Relaxed crystal structures

CdGe2I6 (P-31m), relaxed in r2SCAN+D4:
{"group": "P-31m", "cell": {"a": 7.359, "c": 6.995}, "sites": [["Cd", "1a", 0, 0, 0], ["Ge", "2c", "1/3", "2/3", 0], ["I", "6k", 0.3331, 0, 0.2486]]}

CdI (P-3m1), relaxed in r2SCAN+D4:
{"group": "P-3m1", "cell": {"a": 4.294, "c": 9.498}, "sites": [["Cd", "2c", 0, 0, 0.14], ["I", "2d", "1/3", "2/3", 0.3126]]}

CdGeI3 (P-31m), relaxed in r2SCAN+D4:
{"group": "P-31m", "cell": {"a": 7.62, "c": 7.602}, "sites": [["Cd", "2e", 0, 0, 0.171], ["Ge", "2c", "1/3", "2/3", 0], ["I", "6k", 0.3845, 0, 0.2541]]}

CdI (C2/m), relaxed in r2SCAN+D4:
{"group": "C2/m", "cell": {"a": 12.454, "b": 4.277, "c": 6.858, "beta": 121.1}, "sites": [["Cd", "4i", 0.1206, 0, 0.0648], ["I", "4i", 0.1912, 0, 0.6955]]}

GeI2 (R-3), relaxed in r2SCAN+D4:
{"group": "R-3", "cell": {"a": 7.351, "c": 21.468}, "sites": [["Ge", "3a", 0, 0, 0], ["Ge", "6c", 0, 0, 0.1683], ["I", "18f", 0.3175, -0.008, 0.0853]]}

GeI2 (Pmmn), relaxed in r2SCAN+D4:
{"group": "Pmmn", "origin": 2, "cell": {"a": 4.196, "b": 5.982, "c": 8.732}, "sites": [["Ge", "2a", 0.25, 0.25, 0.1527], ["I", "2b", 0.25, 0.75, 0.1244], ["I", "2b", 0.25, 0.75, 0.6266]]}

CdI (C2/m), relaxed in r2SCAN+D4:
{"group": "C2/m", "cell": {"a": 12.742, "b": 4.332, "c": 5.636, "beta": 111.18}, "sites": [["Cd", "4i", 0.0965, 0, 0.9585], ["I", "4i", 0.3359, 0, 0.3267]]}

CdI (C2/m), relaxed in r2SCAN+D4:
{"group": "C2/m", "cell": {"a": 14.628, "b": 4.395, "c": 12.921, "beta": 135.28}, "sites": [["Cd", "2a", 0, 0, 0], ["Cd", "2d", 0, 0.5, 0.5], ["Cd", "4i", 0.4836, 0, 0.2778], ["I", "4i", 0.1559, 0, 0.3123], ["I", "4i", 0.6681, 0, 1.0432]]}

CdGeI (P-3m1), relaxed in r2SCAN+D4:
{"group": "P-3m1", "cell": {"a": 4.107, "c": 13.011}, "sites": [["Ge", "2d", "1/3", "2/3", 0.0307], ["Cd", "2d", "1/3", "2/3", 0.2279], ["I", "2d", "1/3", "2/3", 0.6385]]}

CdI (P21/m), relaxed in r2SCAN+D4:
{"group": "P2_1/m", "cell": {"a": 12.278, "b": 4.276, "c": 6.74, "beta": 117.74}, "sites": [["Cd", "2e", 0.8409, 0.25, 0.9217], ["Cd", "2e", 0.6266, 0.25, 0.9275], ["I", "2e", 0.092, 0.25, 0.3142], ["I", "2e", 0.5635, 0.25, 0.3025]]}

CdI (C2/m), relaxed in r2SCAN+rVV10:
{"group": "C2/m", "cell": {"a": 12.804, "b": 4.316, "c": 5.461, "beta": 111.78}, "sites": [["Cd", "4i", 0.097, 0, 0.9624], ["I", "4i", 0.3375, 0, 0.3354]]}
